Relaxed point defects in Ga2MgGeN4 (Pmn21)

Each is one defect in a periodic cell, named by the atoms that it adds and removes. Nearby atoms may have rearranged, and its site needn't be the most stable one. Unless it was free, the lattice is the bulk crystal's, which may come from another functional.

One N vacancy (Ga16Ge8Mg8N31, charge +3), loosely relaxed in r2SCAN:
63
Lattice="6.4745 5.5063 -5.1785 6.4745 -5.5063 -5.1785 -6.4745 5.5063 -5.1785" pbc="T T T"
N 6.474 4.674 -13.476
Ga 4.841 3.745 -12.934
Ga 8.108 3.745 -12.934
N 6.474 1.041 -11.063
N 1.741 3.652 -10.993
N 4.755 3.662 -11.001
N 8.194 3.662 -11.002
N 1.726 9.176 -11.006
N 3.236 0.841 -10.882
N 9.713 0.841 -10.881
N 3.237 6.346 -10.889
Ga 1.62 1.824 -10.378
Ge 3.241 4.548 -10.365
Mg 6.474 4.601 -10.386
Ga 1.634 7.35 -10.393
Ga 4.804 1.847 -10.337
Ga 8.144 1.847 -10.337
N 3.248 -1.057 -8.493
N 9.7 -1.057 -8.492
N 3.264 4.482 -8.485
N -1.516 1.816 -8.423
N 1.515 1.816 -8.423
N 4.956 1.857 -8.409
N 7.991 1.857 -8.41
N -1.545 7.368 -8.428
N 1.544 7.368 -8.428
N 6.474 4.688 -8.312
N 6.474 -0.839 -8.243
Ga 4.845 -1.861 -7.783
Ga 8.103 -1.861 -7.782
Mg 3.275 0.854 -7.8
Mg 9.672 0.855 -7.8
Ge 6.474 0.991 -7.782
Ga 4.916 3.689 -7.765
Ga 8.032 3.688 -7.766
Mg 3.247 6.413 -7.778
Ge 0 0.956 -7.738
Ga -1.964 3.443 -7.656
Ga 1.963 3.444 -7.655
Ge -0.001 6.863 -7.663
N 6.475 -4.462 -5.888
N 0 1.043 -5.884
N 6.474 1.076 -5.895
N 4.732 -1.855 -5.816
N -1.718 3.662 -5.815
N 1.718 3.663 -5.815
N 4.748 3.67 -5.827
N 3.237 0.84 -5.711
Mg 6.473 -0.909 -5.646
Ga 4.854 -3.682 -5.2
Ge 3.233 -0.958 -5.187
Ga -1.619 1.8 -5.153
Ga 1.618 1.801 -5.153
Ga 4.84 1.844 -5.215
Ge -3.257 4.56 -5.173
Mg -0.001 4.587 -5.17
Ge 3.256 4.561 -5.173
Mg 6.474 4.607 -5.209
N 3.209 -1.025 -3.307
N -1.518 1.836 -3.226
N 1.517 1.837 -3.226
Mg 3.226 0.907 -2.6
Ge 0 0.97 -2.578

One N vacancy (Ga16Ge8Mg8N31, charge -3), loosely relaxed in r2SCAN:
63
Lattice="6.4745 5.5063 -5.1785 6.4745 -5.5063 -5.1785 -6.4745 5.5063 -5.1785" pbc="T T T"
N 6.381 4.519 -13.454
Ga 8.047 3.694 -12.967
Mg 3.329 6.423 -12.989
Ga 4.825 3.608 -12.92
N 6.48 1.071 -11.069
N 3.306 0.794 -10.992
N 4.723 3.636 -10.975
N 1.718 3.69 -11.046
N 8.205 3.658 -11.004
N 1.712 9.172 -10.995
N 3.21 6.36 -10.919
N 9.74 0.874 -10.845
Ga 4.819 1.812 -10.354
Mg 0.026 4.589 -10.359
Mg 6.453 4.581 -10.405
Ga 1.619 7.339 -10.358
Ga 8.11 1.836 -10.346
Ge 3.215 4.555 -10.348
Mg 0.01 10.161 -10.335
Ga 1.645 1.811 -10.188
N 3.217 -1.004 -8.487
N 9.726 -1.033 -8.451
N 3.306 4.594 -8.484
N -1.373 1.823 -8.405
N 4.917 1.835 -8.397
N 7.997 1.828 -8.395
N -1.549 7.29 -8.43
N 1.52 7.343 -8.408
N 6.446 -0.819 -8.318
N 0.036 4.666 -8.282
N 6.493 4.652 -8.314
Mg 2.972 1.033 -7.875
Ga 4.841 -1.792 -7.768
Ga 8.078 -1.824 -7.79
Ge 0.299 0.909 -7.776
Ge 6.45 0.966 -7.763
Ga 1.707 3.487 -7.794
Ga -1.548 3.639 -7.771
Ga 4.85 3.694 -7.778
Ga 8.09 3.67 -7.764
Ge -0.002 6.456 -7.771
Mg 3.242 6.455 -7.749
N 6.466 -4.459 -5.953
N 6.462 1.043 -5.889
N 4.763 -1.818 -5.82
N -0.069 0.996 -5.799
N -1.725 3.649 -5.821
N 4.76 3.682 -5.821
N 3.217 0.853 -5.733
N 1.716 3.752 -5.727
Ga 1.565 1.865 -5.251
Ga 4.915 -3.659 -5.16
Ge 3.237 -0.947 -5.191
Ga -1.647 1.816 -5.171
Ga 4.825 1.839 -5.2
Ge -3.233 4.556 -5.19
Mg -0.016 4.623 -5.228
Ge 3.245 4.567 -5.141
N 3.255 -1.086 -3.314
N 1.507 1.854 -3.269
N -1.545 1.894 -3.223
Mg 3.206 0.877 -2.666
Ge -0.015 0.979 -2.624

One N vacancy (Ga16Ge8Mg8N31, charge +1), loosely relaxed in r2SCAN:
63
Lattice="6.4745 5.5063 -5.1785 6.4745 -5.5063 -5.1785 -6.4745 5.5063 -5.1785" pbc="T T T"
N 6.504 4.691 -13.48
Ga 4.874 3.697 -12.948
Ga 8.087 3.662 -12.938
N 6.472 1.034 -11.068
N 1.709 3.667 -10.982
N 4.751 3.667 -11.001
N 8.192 3.657 -10.995
N 1.718 9.167 -11.004
N 9.709 0.833 -10.891
N 3.239 6.337 -10.882
N 3.224 0.849 -10.829
Ga 1.609 1.832 -10.463
Ga 4.867 1.846 -10.35
Ga 8.099 1.829 -10.355
Ge 3.24 4.541 -10.358
Mg 6.477 4.611 -10.405
Ga 1.623 7.337 -10.36
N 3.229 -1.04 -8.473
N 9.71 -1.044 -8.478
N 3.219 4.418 -8.48
N 4.96 1.844 -8.406
N 7.998 1.84 -8.407
N -1.482 1.853 -8.416
N 1.519 7.342 -8.411
N -1.504 7.358 -8.405
N 6.471 -0.84 -8.293
N -0.013 4.658 -8.307
N 6.467 4.667 -8.307
Ga 4.86 -1.838 -7.766
Ga 8.08 -1.827 -7.776
Mg 3.276 0.882 -7.794
Mg 9.733 0.904 -7.798
Ge 0.073 1.016 -7.793
Ge 6.483 0.962 -7.76
Ga -1.63 3.677 -7.769
Ga 4.873 3.667 -7.758
Ga 8.083 3.673 -7.774
Mg 3.236 6.404 -7.801
Ge 0.005 6.475 -7.761
Ga 1.586 3.729 -7.743
N 6.459 -4.471 -5.892
N 6.472 1.044 -5.89
N 0.018 1.06 -5.905
N 4.744 -1.843 -5.823
N -1.732 3.672 -5.822
N 1.72 3.652 -5.821
N 4.754 3.663 -5.816
N 3.229 0.843 -5.724
Ga 4.834 -3.669 -5.182
Ge 3.229 -0.965 -5.178
Mg 6.455 -0.896 -5.217
Ga -1.623 1.837 -5.194
Ga 1.629 1.828 -5.156
Ga 4.85 1.834 -5.178
Ge -3.25 4.526 -5.164
Ge 3.245 4.543 -5.174
Mg -0.01 4.599 -5.201
Mg 6.475 4.593 -5.205
N 3.231 -1.028 -3.302
N -1.522 1.84 -3.242
N 1.52 1.842 -3.214
Mg 3.245 0.913 -2.605
Ge -0.006 0.959 -2.601

One N vacancy (Ga16Ge8Mg8N31, charge -1), loosely relaxed in r2SCAN:
63
Lattice="6.4745 5.5063 -5.1785 6.4745 -5.5063 -5.1785 -6.4745 5.5063 -5.1785" pbc="T T T"
N 6.405 4.538 -13.468
Ga 4.819 3.618 -12.962
Ga 8.048 3.659 -12.945
N 6.47 1.043 -11.072
N 1.736 3.799 -11.095
N 4.74 3.647 -11.009
N 8.194 3.653 -10.986
N 1.713 9.175 -10.985
N 9.726 0.84 -10.865
N 3.241 6.398 -10.918
N 3.199 0.863 -10.842
Ga 8.103 1.826 -10.352
Ge 3.262 4.605 -10.388
Ga 1.616 7.34 -10.366
Ga 4.832 1.825 -10.349
Mg 6.457 4.569 -10.349
Ga 1.66 2.039 -10.23
N 9.702 -1.051 -8.54
N 3.209 -1.036 -8.467
N 3.308 4.566 -8.513
N 6.448 -0.822 -8.357
N -1.393 1.804 -8.37
N 4.914 1.842 -8.398
N 7.988 1.837 -8.404
N -1.549 7.285 -8.416
N 1.514 7.329 -8.415
N 0.006 4.656 -8.31
N 6.496 4.683 -8.255
Ga 1.668 3.585 -8.006
Ga 4.851 -1.804 -7.758
Ga 8.076 -1.795 -7.82
Mg 3.082 0.933 -7.821
Mg 9.773 0.9 -7.832
Ge 6.453 0.964 -7.777
Ga -1.581 3.63 -7.766
Ga 4.871 3.691 -7.777
Ge -0.003 6.453 -7.773
Mg 3.243 6.45 -7.766
Ge 0.198 0.847 -7.67
Ga 8.094 3.666 -7.749
N 1.736 3.604 -5.957
N 6.459 1.051 -5.904
N 6.543 -4.41 -5.836
N 4.754 -1.84 -5.806
N -0.067 0.991 -5.76
N -1.735 3.679 -5.813
N 4.768 3.661 -5.834
N 3.219 0.833 -5.721
Mg 0.021 4.579 -5.283
Ge 3.234 -0.965 -5.17
Mg 6.471 -0.887 -5.216
Ga 1.584 1.806 -5.187
Ga 4.829 1.824 -5.19
Ge 3.228 4.515 -5.233
Ge -3.251 4.554 -5.161
Mg 6.476 4.631 -5.179
Ga 4.895 -3.675 -5.129
Ga -1.638 1.847 -5.14
N 3.249 -1.065 -3.29
N -1.515 1.874 -3.18
N 1.522 1.866 -3.233
Mg 3.206 0.888 -2.586
Ge 0.02 0.996 -2.547

One N vacancy (Ga16Ge8Mg8N31, charge +2, atomic moments summing to 0.6 μB), loosely relaxed in r2SCAN:
63
Lattice="6.4745 5.5063 -5.1785 6.4745 -5.5063 -5.1785 -6.4745 5.5063 -5.1785" pbc="T T T"
N 6.474 4.675 -13.483
Ga 4.865 3.698 -12.94
Ga 8.083 3.699 -12.94
N 6.474 1.035 -11.069
N 1.735 3.662 -10.989
N 4.757 3.661 -11.002
N 8.191 3.661 -11.002
N 1.725 9.174 -11.004
N 3.233 0.842 -10.882
N 9.715 0.842 -10.882
N 3.241 6.348 -10.894
Ga 1.623 1.83 -10.374
Ga 4.829 1.838 -10.356
Ga 8.119 1.838 -10.356
Ge 3.248 4.55 -10.367
Mg 6.474 4.6 -10.386
Ga 1.634 7.348 -10.374
N 3.234 -1.055 -8.483
N 9.714 -1.055 -8.483
N 3.263 4.485 -8.487
N -1.507 1.84 -8.419
N 1.506 1.84 -8.419
N 4.956 1.852 -8.415
N 7.992 1.852 -8.416
N -1.529 7.355 -8.422
N 1.528 7.355 -8.422
N 6.474 -0.837 -8.253
N 6.474 4.684 -8.307
Ga 4.85 -1.844 -7.774
Ga 8.098 -1.844 -7.774
Mg 3.258 0.879 -7.802
Mg 9.69 0.879 -7.802
Ge 6.474 0.985 -7.777
Ga 4.899 3.679 -7.765
Ga 8.049 3.679 -7.765
Mg 3.244 6.422 -7.787
Ge 0 0.956 -7.745
Ga -1.85 3.537 -7.688
Ga 1.849 3.537 -7.688
Ge 0 6.587 -7.739
N 6.474 -4.458 -5.888
N 0 1.044 -5.886
N 6.474 1.075 -5.895
N 4.738 -1.845 -5.811
N -1.717 3.669 -5.809
N 1.717 3.669 -5.809
N 4.748 3.667 -5.825
N 3.233 0.842 -5.715
Mg 6.474 -0.896 -5.495
Ga 4.851 -3.677 -5.196
Ge 3.226 -0.956 -5.188
Ga -1.621 1.813 -5.163
Ga 1.62 1.813 -5.162
Ga 4.839 1.842 -5.195
Ge -3.256 4.558 -5.169
Mg 0 4.599 -5.167
Ge 3.255 4.558 -5.169
Mg 6.474 4.605 -5.213
N 3.211 -1.022 -3.308
N -1.516 1.845 -3.228
N 1.515 1.845 -3.228
Mg 3.23 0.916 -2.608
Ge -0.001 0.972 -2.581

One N vacancy (Ga16Ge8Mg8N31, charge -2, atomic moments summing to 0.6 μB), loosely relaxed in r2SCAN:
63
Lattice="6.4745 5.5063 -5.1785 6.4745 -5.5063 -5.1785 -6.4745 5.5063 -5.1785" pbc="T T T"
N 6.39 4.528 -13.462
Ga 8.048 3.679 -12.958
Mg 3.312 6.415 -12.999
Ga 4.821 3.612 -12.94
N 6.477 1.057 -11.071
N 1.727 3.737 -11.066
N 4.731 3.642 -10.991
N 8.199 3.656 -10.997
N 1.714 9.173 -10.992
N 3.255 0.827 -10.923
N 9.733 0.858 -10.854
N 3.227 6.377 -10.918
Ga 4.826 1.819 -10.352
Ge 3.237 4.578 -10.366
Mg 6.455 4.577 -10.379
Ga 1.618 7.339 -10.362
Ga 8.106 1.832 -10.349
Mg 0.005 10.147 -10.348
Ga 1.654 1.922 -10.203
N 3.213 -1.016 -8.478
N 9.714 -1.041 -8.491
N 3.305 4.582 -8.496
N -1.384 1.81 -8.388
N 4.913 1.838 -8.397
N 7.991 1.833 -8.399
N -1.548 7.286 -8.424
N 1.517 7.338 -8.412
N 6.448 -0.82 -8.335
N 0.025 4.659 -8.294
N 6.494 4.668 -8.287
Mg 3.012 0.992 -7.857
Ga 1.691 3.535 -7.893
Ga 4.845 -1.796 -7.764
Ga 8.076 -1.81 -7.8
Ge 6.449 0.967 -7.769
Ga -1.562 3.631 -7.77
Ga 4.858 3.693 -7.778
Ga 8.092 3.669 -7.758
Ge -0.001 6.453 -7.773
Mg 3.242 6.454 -7.757
Ge 0.249 0.873 -7.726
N 6.503 -4.436 -5.896
N 6.461 1.045 -5.896
N 4.759 -1.828 -5.814
N -0.064 0.996 -5.786
N -1.728 3.664 -5.818
N 1.727 3.681 -5.832
N 4.764 3.672 -5.827
N 3.216 0.844 -5.733
Mg 0.004 4.602 -5.252
Ge 3.236 -0.956 -5.184
Mg 6.488 -0.905 -5.196
Ga -1.641 1.832 -5.157
Ga 1.576 1.834 -5.212
Ga 4.825 1.832 -5.197
Ge 3.237 4.543 -5.182
Ge -3.24 4.556 -5.177
Ga 4.905 -3.667 -5.144
N 3.254 -1.076 -3.305
N -1.53 1.884 -3.204
N 1.514 1.859 -3.249
Mg 3.207 0.881 -2.628
Ge 0.001 0.987 -2.585

One Mg vacancy (Ga16Ge8Mg7N32, charge -2), relaxed in r2SCAN:
63
Lattice="6.4745 5.5063 -5.1785 6.4745 -5.5063 -5.1785 -6.4745 5.5063 -5.1785" pbc="T T T"
N 6.476 4.666 -13.486
Ga 4.858 3.669 -12.945
Ga 8.094 3.67 -12.945
N 6.476 1.081 -11.068
N 1.788 3.617 -11.032
N 4.776 3.681 -10.997
N 8.176 3.681 -10.997
N 1.735 9.169 -10.993
N 3.243 0.832 -10.889
N 9.709 0.831 -10.889
N 3.244 6.341 -10.892
Ga 4.848 1.846 -10.364
Ga 8.104 1.847 -10.364
Ga 1.61 1.866 -10.367
Ge 3.213 4.531 -10.369
Mg 6.476 4.608 -10.376
Ga 1.606 7.301 -10.368
N 3.244 -1.043 -8.479
N 9.708 -1.043 -8.479
N 3.242 4.467 -8.485
N 6.476 -0.829 -8.363
N -1.518 1.834 -8.411
N 1.52 1.834 -8.411
N 4.954 1.842 -8.422
N 7.997 1.842 -8.422
N -1.515 7.349 -8.412
N 1.517 7.349 -8.413
N 6.475 4.659 -8.29
N 0.002 4.661 -8.132
Mg 3.242 0.902 -7.802
Mg 9.71 0.902 -7.802
Ge 0.001 0.963 -7.772
Ga -1.59 3.686 -7.803
Ga 1.593 3.686 -7.802
Ga 4.855 3.661 -7.76
Ga 8.095 3.661 -7.76
Ge 0.001 6.449 -7.775
Mg 3.24 6.414 -7.797
Ga 4.895 -1.816 -7.734
Ga 8.057 -1.816 -7.734
Ge 6.476 0.953 -7.75
N 6.476 -4.486 -5.89
N 4.689 -1.889 -5.854
N 0.002 1.042 -5.894
N 6.476 1.171 -5.942
N -1.733 3.647 -5.827
N 1.736 3.646 -5.827
N 4.743 3.663 -5.814
N 3.235 0.835 -5.714
Mg 0.002 4.611 -5.285
Ga 4.866 -3.64 -5.189
Ge 3.265 -0.976 -5.19
Ga -1.63 1.834 -5.181
Ga 1.633 1.834 -5.18
Ga 4.871 1.795 -5.189
Ge -3.229 4.539 -5.173
Ge 3.232 4.539 -5.173
Mg 6.476 4.579 -5.218
N 3.235 -1.04 -3.306
N -1.509 1.841 -3.235
N 1.512 1.841 -3.234
Mg 3.237 0.908 -2.618
Ge 0.001 0.961 -2.583

One Mg vacancy (Ga16Ge8Mg7N32, charge -1, atomic moments summing to 0.7 μB), relaxed in r2SCAN:
63
Lattice="6.4745 5.5063 -5.1785 6.4745 -5.5063 -5.1785 -6.4745 5.5063 -5.1785" pbc="T T T"
N 6.476 4.665 -13.477
Ga 4.857 3.668 -12.955
Ga 8.095 3.67 -12.952
N 6.476 1.092 -11.07
N 1.83 3.586 -11.064
N 4.745 3.674 -11.003
N 8.201 3.675 -11.001
N 1.731 9.171 -10.994
N 3.24 0.837 -10.888
N 9.711 0.834 -10.885
N 3.237 6.35 -10.891
Ga 4.848 1.839 -10.357
Ga 8.104 1.841 -10.358
Mg 6.475 4.604 -10.381
Ga 1.599 7.311 -10.363
Ga 1.606 1.825 -10.35
Ge 3.228 4.566 -10.34
N 3.244 -1.037 -8.48
N 9.708 -1.038 -8.478
N 3.238 4.47 -8.475
N 6.475 -0.824 -8.363
N -1.516 1.837 -8.408
N 1.518 1.837 -8.408
N 4.953 1.843 -8.42
N 7.997 1.843 -8.421
N -1.515 7.349 -8.412
N 1.518 7.351 -8.412
N 6.475 4.66 -8.298
N 0.003 4.66 -8.136
Ga 4.896 -1.813 -7.777
Ga 8.053 -1.813 -7.787
Mg 3.242 0.906 -7.798
Mg 9.709 0.908 -7.8
Ge 0 0.962 -7.765
Ge 6.476 0.963 -7.751
Ga -1.588 3.687 -7.793
Ga 1.591 3.687 -7.789
Ga 4.86 3.661 -7.756
Ga 8.092 3.661 -7.759
Mg 3.238 6.421 -7.791
Ge 0.002 6.453 -7.778
N 6.475 -4.489 -5.89
N 4.66 -1.917 -5.881
N 0.001 1.039 -5.89
N 6.478 1.154 -5.939
N 1.737 3.648 -5.819
N -1.735 3.651 -5.822
N 4.746 3.662 -5.813
N 3.241 0.84 -5.711
Mg 0.001 4.62 -5.3
Ga 4.868 -3.674 -5.174
Ge 3.257 -0.95 -5.168
Ga -1.628 1.838 -5.18
Ga 1.632 1.833 -5.18
Ga 4.878 1.799 -5.185
Ge -3.234 4.538 -5.175
Ge 3.236 4.538 -5.175
Mg 6.475 4.575 -5.212
N 3.239 -1.038 -3.3
N -1.509 1.842 -3.233
N 1.512 1.841 -3.232
Mg 3.24 0.91 -2.617
Ge 0 0.957 -2.586

One Ga vacancy (Ga15Ge8Mg8N32, charge -3), relaxed in r2SCAN:
63
Lattice="6.4745 5.5063 -5.1785 6.4745 -5.5063 -5.1785 -6.4745 5.5063 -5.1785" pbc="T T T"
N 6.473 4.662 -13.466
Ga 8.087 3.68 -12.955
Ga 4.863 3.676 -12.942
N 6.505 1.065 -11.068
N 1.697 3.841 -11.059
N 4.758 3.657 -10.997
N 8.202 3.667 -10.999
N 1.743 9.155 -10.996
N 3.407 0.743 -10.934
N 9.685 0.849 -10.888
N 3.267 6.363 -10.87
Ga 4.818 1.811 -10.365
Ge 3.197 4.518 -10.378
Mg 6.468 4.586 -10.387
Ga 1.641 7.323 -10.366
Mg 0.046 10.165 -10.379
Ga 8.109 1.837 -10.348
N 3.242 -1.067 -8.482
N 9.726 -1.041 -8.493
N 3.247 4.477 -8.483
N -1.535 1.835 -8.408
N 7.998 1.835 -8.394
N 4.975 1.854 -8.403
N 1.511 7.346 -8.411
N -1.526 7.351 -8.414
N 6.455 -0.832 -8.33
N -0.013 4.678 -8.286
N 6.489 4.656 -8.322
N 1.525 1.842 -8.234
Mg 3.212 0.915 -7.894
Ga 4.866 -1.84 -7.768
Mg 9.716 0.885 -7.771
Ge 0.03 0.989 -7.77
Ge 6.47 0.952 -7.756
Ga 1.616 3.636 -7.801
Ga -1.616 3.663 -7.762
Ga 4.872 3.687 -7.77
Ga 8.085 3.678 -7.76
Mg 3.246 6.41 -7.797
Ge -0.011 6.473 -7.757
Ga 8.089 -1.846 -7.726
Mg -3.279 6.437 -7.727
N 6.344 -4.537 -5.928
N -0.017 0.998 -5.868
N 6.465 1.043 -5.881
N 4.744 -1.835 -5.818
N -1.688 3.608 -5.825
N 1.724 3.692 -5.812
N 4.765 3.664 -5.817
N 3.247 0.838 -5.734
Ga 4.882 -3.69 -5.192
Ge 3.242 -0.948 -5.177
Mg 6.491 -0.948 -5.195
Ga -1.607 1.81 -5.168
Ga 1.611 1.836 -5.222
Ga 4.84 1.836 -5.185
Ge -3.193 4.555 -5.194
Mg -0.006 4.614 -5.23
Ge 3.243 4.554 -5.179
N 3.233 -1.033 -3.303
N 1.499 1.847 -3.263
N -1.524 1.851 -3.24
Ge -0.009 0.969 -2.536

One Ga vacancy (Ga15Ge8Mg8N32, charge -2, atomic moments summing to 0.7 μB), loosely relaxed in r2SCAN:
63
Lattice="6.4745 5.5063 -5.1785 6.4745 -5.5063 -5.1785 -6.4745 5.5063 -5.1785" pbc="T T T"
N 6.476 4.668 -13.467
Ga 8.089 3.681 -12.955
Ga 4.871 3.676 -12.949
N 6.51 1.059 -11.064
N 1.691 3.881 -11.083
N 4.755 3.644 -10.997
N 8.198 3.664 -11.001
N 1.738 9.156 -10.998
N 3.414 0.748 -10.942
N 9.693 0.847 -10.88
N 3.238 6.329 -10.884
Ga 4.832 1.795 -10.358
Mg 6.473 4.583 -10.388
Ga 1.629 7.332 -10.357
Mg 0.058 10.185 -10.377
Ga 8.111 1.835 -10.348
Ge 3.254 4.522 -10.338
N 3.24 -1.061 -8.485
N 9.723 -1.042 -8.484
N 3.247 4.468 -8.469
N -1.53 1.839 -8.411
N 7.996 1.835 -8.394
N 4.98 1.851 -8.398
N 1.515 7.345 -8.409
N -1.522 7.353 -8.413
N 6.462 -0.84 -8.321
N -0.013 4.677 -8.277
N 6.485 4.662 -8.318
N 1.526 1.858 -8.234
Mg 3.214 0.918 -7.895
Ga 8.082 -1.861 -7.802
Ga 4.856 -1.843 -7.773
Mg 9.718 0.894 -7.789
Ge 0.028 0.99 -7.774
Ge 6.475 0.952 -7.755
Ga 1.607 3.646 -7.771
Ga -1.623 3.664 -7.76
Ga 4.883 3.679 -7.756
Ga 8.085 3.679 -7.762
Mg 3.244 6.412 -7.785
Ge -0.008 6.477 -7.752
Mg -3.266 6.424 -7.737
N 6.366 -4.495 -5.933
N -0.02 0.997 -5.872
N 6.473 1.024 -5.878
N 4.733 -1.839 -5.824
N -1.708 3.598 -5.824
N 1.725 3.693 -5.795
N 4.778 3.671 -5.807
N 3.249 0.84 -5.735
Ga 4.873 -3.683 -5.191
Ge 3.233 -0.948 -5.18
Mg 6.438 -0.944 -5.166
Ga -1.615 1.802 -5.176
Ga 1.616 1.83 -5.233
Ga 4.844 1.834 -5.182
Ge -3.204 4.558 -5.194
Mg -0.016 4.609 -5.23
Ge 3.249 4.554 -5.176
N 3.23 -1.036 -3.308
N 1.504 1.836 -3.266
N -1.528 1.845 -3.25
Ge -0.013 0.971 -2.552

One Ge vacancy (Ga16Ge7Mg8N32, charge -4), relaxed in r2SCAN:
63
Lattice="6.4745 5.5063 -5.1785 6.4745 -5.5063 -5.1785 -6.4745 5.5063 -5.1785" pbc="T T T"
N 6.477 4.457 -13.5
Ga 4.915 3.674 -12.959
Ga 8.038 3.674 -12.96
Mg 3.319 6.403 -12.969
N 6.478 1.053 -11.054
N 4.721 3.63 -10.987
N 8.235 3.63 -10.988
N 1.714 3.71 -11.017
N 1.713 9.167 -11.004
N 3.241 0.818 -10.911
N 9.715 0.818 -10.912
N 3.233 6.353 -10.885
Mg 6.478 4.618 -10.51
Ga 1.605 1.849 -10.298
Ga 4.82 1.816 -10.34
Ga 8.135 1.817 -10.34
Mg 0.003 4.592 -10.342
Ge 3.237 4.554 -10.337
Ga 1.633 7.341 -10.343
Mg 0.003 10.169 -10.286
N 3.233 -1.056 -8.484
N 9.721 -1.055 -8.484
N -1.682 1.938 -8.478
N 1.689 1.938 -8.478
N 3.28 4.528 -8.469
N 4.958 1.817 -8.39
N 7.997 1.817 -8.39
N -1.541 7.288 -8.402
N 1.547 7.287 -8.402
N 6.478 -0.834 -8.326
N 6.478 4.635 -8.32
N 0.003 4.679 -8.27
Ga 4.857 -1.821 -7.768
Ga 8.098 -1.821 -7.768
Mg 3.162 0.896 -7.791
Ge 6.478 0.953 -7.758
Ga -1.613 3.617 -7.79
Ga 1.62 3.618 -7.79
Ga 4.865 3.67 -7.778
Ga 8.091 3.671 -7.778
Mg 3.262 6.425 -7.783
Ge 0.003 6.467 -7.76
N 6.478 -4.454 -5.94
N 6.478 1.032 -5.881
N 4.768 -1.797 -5.838
N -1.729 3.678 -5.82
N 1.737 3.679 -5.82
N 4.769 3.661 -5.825
N 3.248 0.846 -5.707
N 0.004 1.014 -5.654
Ge 3.244 -0.953 -5.158
Ga -1.566 1.816 -5.214
Ga 1.573 1.816 -5.213
Ga 4.848 1.834 -5.164
Ge -3.24 4.54 -5.178
Ge 3.248 4.54 -5.178
Mg 0.004 4.584 -5.245
Ga 4.877 -3.658 -5.119
N 3.202 -0.978 -3.29
N -1.536 1.875 -3.206
N 1.541 1.875 -3.205
Mg 3.218 0.919 -2.605
Ge 0.003 0.967 -2.649

One Ge vacancy (Ga16Ge7Mg8N32, charge -3, atomic moments summing to 0.7 μB), loosely relaxed in r2SCAN:
63
Lattice="6.4745 5.5063 -5.1785 6.4745 -5.5063 -5.1785 -6.4745 5.5063 -5.1785" pbc="T T T"
N 6.478 4.469 -13.492
Ga 4.918 3.668 -12.96
Ga 8.038 3.667 -12.96
Mg 3.337 6.391 -12.961
N 6.478 1.049 -11.054
N 4.724 3.63 -10.989
N 8.232 3.63 -10.989
N 1.712 3.704 -11.013
N 1.714 9.167 -11.004
N 3.231 0.827 -10.895
N 9.724 0.827 -10.897
N 3.241 6.349 -10.883
Mg 6.478 4.63 -10.533
Mg 0.002 4.605 -10.354
Ga 1.595 1.849 -10.348
Ga 4.827 1.819 -10.342
Ga 8.129 1.819 -10.342
Ge 3.24 4.549 -10.343
Ga 1.636 7.339 -10.344
Mg 0.003 10.151 -10.284
N 3.23 -1.054 -8.482
N 9.725 -1.054 -8.482
N -1.631 1.954 -8.491
N 1.642 1.958 -8.492
N 3.265 4.495 -8.469
N 4.944 1.814 -8.389
N 8.01 1.814 -8.389
N -1.544 7.284 -8.402
N 1.55 7.284 -8.402
N 6.478 -0.835 -8.317
N 6.477 4.636 -8.329
N 0.002 4.684 -8.277
Ga 4.855 -1.821 -7.769
Ga 8.1 -1.82 -7.769
Mg 3.146 0.883 -7.78
Ge 6.478 0.954 -7.757
Ga -1.6 3.655 -7.772
Ga 1.604 3.659 -7.77
Ga 4.872 3.668 -7.775
Ga 8.083 3.668 -7.776
Mg 3.26 6.41 -7.782
Ge 0.003 6.476 -7.76
N 6.477 -4.466 -5.94
N 6.478 1.04 -5.882
N 4.769 -1.802 -5.836
N -1.729 3.681 -5.816
N 1.735 3.681 -5.815
N 4.767 3.661 -5.825
N 3.241 0.842 -5.703
N 0.005 1.035 -5.672
Ga 4.885 -3.657 -5.166
Ge 3.241 -0.958 -5.163
Ga -1.57 1.82 -5.2
Ga 1.578 1.821 -5.196
Ga 4.845 1.833 -5.165
Ge -3.246 4.54 -5.174
Ge 3.252 4.54 -5.173
Mg 0.003 4.589 -5.226
N 3.214 -1.009 -3.29
N -1.537 1.868 -3.199
N 1.543 1.868 -3.196
Ge 0.003 0.959 -2.653
Mg 3.221 0.905 -2.602

One interstitial N atom (Ga16Ge8Mg8N33, charge +1, atomic moments summing to 1.5 μB), loosely relaxed in r2SCAN:
65
Lattice="6.4745 5.5063 -5.1785 6.4745 -5.5063 -5.1785 -6.4745 5.5063 -5.1785" pbc="T T T"
N 6.493 5.183 -13.926
N 6.481 4.121 -13.221
Ga 4.656 3.469 -12.859
Ga 8.31 3.471 -12.859
N 6.486 1.069 -11.073
N 4.736 3.649 -10.965
N 1.734 3.709 -11.023
N 8.234 3.651 -10.965
N 1.74 9.166 -11.024
N 3.229 0.85 -10.876
N 9.745 0.854 -10.878
N 3.263 6.363 -10.917
Ga 1.638 1.888 -10.385
Ge 3.238 4.578 -10.357
Mg 6.485 4.604 -10.417
Ga 1.646 7.341 -10.377
Ga 4.855 1.814 -10.333
Ga 8.118 1.814 -10.333
N 3.234 -1.03 -8.48
N 9.736 -1.029 -8.482
N 3.278 4.502 -8.495
N 4.969 1.839 -8.404
N 8.004 1.837 -8.404
N -1.548 1.982 -8.433
N 1.573 1.983 -8.434
N -1.551 7.253 -8.423
N 1.573 7.256 -8.424
N 6.487 -0.808 -8.32
N 0.012 4.69 -8.301
N 6.487 4.697 -8.281
Ga 4.895 -1.79 -7.787
Ga 8.078 -1.789 -7.786
Mg 3.228 0.926 -7.812
Mg 9.747 0.926 -7.81
Ge 6.486 0.977 -7.754
Ge 0.013 1.305 -7.773
Ga 4.864 3.666 -7.8
Ga 8.109 3.665 -7.801
Ga -1.636 3.784 -7.765
Ga 1.659 3.784 -7.765
Mg 3.309 6.392 -7.788
Ge 0.013 6.468 -7.762
N 6.488 -4.349 -5.967
N 0.011 1.067 -5.94
N 6.488 1.056 -5.887
N 4.763 -1.797 -5.845
N -1.718 3.708 -5.825
N 1.744 3.708 -5.825
N 4.762 3.66 -5.842
N 3.236 0.86 -5.74
Mg 6.489 4.675 -5.573
Ga 4.862 -3.619 -5.206
Ge 3.26 -0.925 -5.181
Mg 6.486 -0.884 -5.208
Ga 4.855 1.834 -5.197
Ga -1.633 1.87 -5.207
Ga 1.655 1.872 -5.206
Ge -3.249 4.554 -5.178
Mg 0.013 4.627 -5.218
Ge 3.275 4.558 -5.18
N 3.219 -1.004 -3.319
N -1.509 1.89 -3.272
N 1.534 1.889 -3.271
Mg 3.19 0.884 -2.608
Ge 0.011 1.031 -2.647
